Relaxed structures from a DFT study of gaseous Co(CO)(NO)(OH2); name: aqua(carbonyl)(nitrosyl)cobalt

They can include metastable forms and fragments. An ion may have rearranged or come apart. Learned potentials proposed many of the starting structures.

The neutral form of Co(CO)(NO)(OH2) (1 C, 1 Co, 2 H, 1 N and 3 O atoms, singlet), relaxed in ωB97X-D3(BJ):
8
pbc="F F F"
Co -0.153 0.029 0.338
C -1.601 0.787 -0.389
O -2.541 1.345 -0.721
N 0.37 0.344 1.941
O 0.613 0.68 3.049
O 0.836 -1.059 -1.141
H 0.712 -0.849 -2.07
H 1.764 -1.276 -1.007

The cation of Co(CO)(NO)(OH2) (1 C, 1 Co, 2 H, 1 N and 3 O atoms, charge +1, doublet), relaxed in ωB97X-D3(BJ):
8
pbc="F F F"
Co 0.053 0.161 0.367
C -1.497 0.913 -0.534
O -2.399 1.38 -1.004
N 0.538 0.655 1.982
O 0.644 1.13 3.008
O 0.751 -1.165 -1.021
H 0.386 -1.346 -1.894
H 1.525 -1.728 -0.903

The anion of Co(CO)(NO)(OH2) (1 C, 1 Co, 2 H, 1 N and 3 O atoms, charge -1, doublet), relaxed in ωB97X-D3(BJ):
8
pbc="F F F"
Co -1.033 0.814 0.375
C -2.339 1.349 -0.589
O -3.23 1.707 -1.262
N 0.358 0.22 1.344
O 1.344 -0.259 1.872
O 1.869 -1.513 -0.814
H 1.055 -1.049 -1.044
H 1.975 -1.269 0.117

The neutral form of Co(NO)(OH2) (1 Co, 2 H, 1 N and 2 O atoms, singlet), relaxed in ωB97X-D3(BJ):
6
pbc="F F F"
Co 0.189 -0.336 0.032
N 0.638 -1.87 0.585
O 0.959 -2.947 0.977
O -0.317 1.47 -0.606
H -0.306 2.155 0.073
H -1.164 1.526 -1.062

The cation of Co(NO)(OH2) (1 Co, 2 H, 1 N and 2 O atoms, charge +1, doublet), relaxed in ωB97X-D3(BJ):
6
pbc="F F F"
Co 0.124 -0.372 0.121
N 0.641 -1.919 0.63
O 0.986 -2.945 0.968
O -0.469 1.402 -0.461
H -0.222 2.244 -0.056
H -1.06 1.589 -1.202

The anion of Co(NO)(OH2) (1 Co, 2 H, 1 N and 2 O atoms, charge -1, doublet), relaxed in ωB97X-D3(BJ):
6
pbc="F F F"
Co 1.086 -0.033 -1.757
N -0.718 -0.516 -1.52
O -1.419 -0.493 -0.512
O 0.346 0.423 1.661
H 1.079 0.509 1.038
H -0.374 0.11 1.091

The neutral form of Co(CO)(OH2) (1 C, 1 Co, 2 H and 2 O atoms, doublet), relaxed in ωB97X-D3(BJ):
6
pbc="F F F"
Co 0.258 -0.297 0.011
C 1.399 -1.379 -0.628
O 2.172 -2.112 -1.065
O -1.087 0.982 0.74
H -0.801 1.899 0.648
H -1.94 0.907 0.294

The cation of Co(CO)(OH2) (1 C, 1 Co, 2 H and 2 O atoms, charge +1, triplet), relaxed in ωB97X-D3(BJ):
6
pbc="F F F"
Co 0.255 -0.249 -0.116
C 1.52 -1.496 -0.701
O 2.278 -2.243 -1.053
O -1.094 1.078 0.505
H -0.908 1.967 0.831
H -2.05 0.945 0.534

The anion of Co(CO)(OH2) (1 C, 1 Co, 2 H and 2 O atoms, charge -1, triplet), relaxed in ωB97X-D3(BJ):
6
pbc="F F F"
Co 0.275 -0.293 -0.079
C 1.416 -1.394 -0.645
O 2.204 -2.159 -1.032
O -1.061 0.966 0.654
H -0.847 1.916 0.773
H -1.986 0.964 0.328
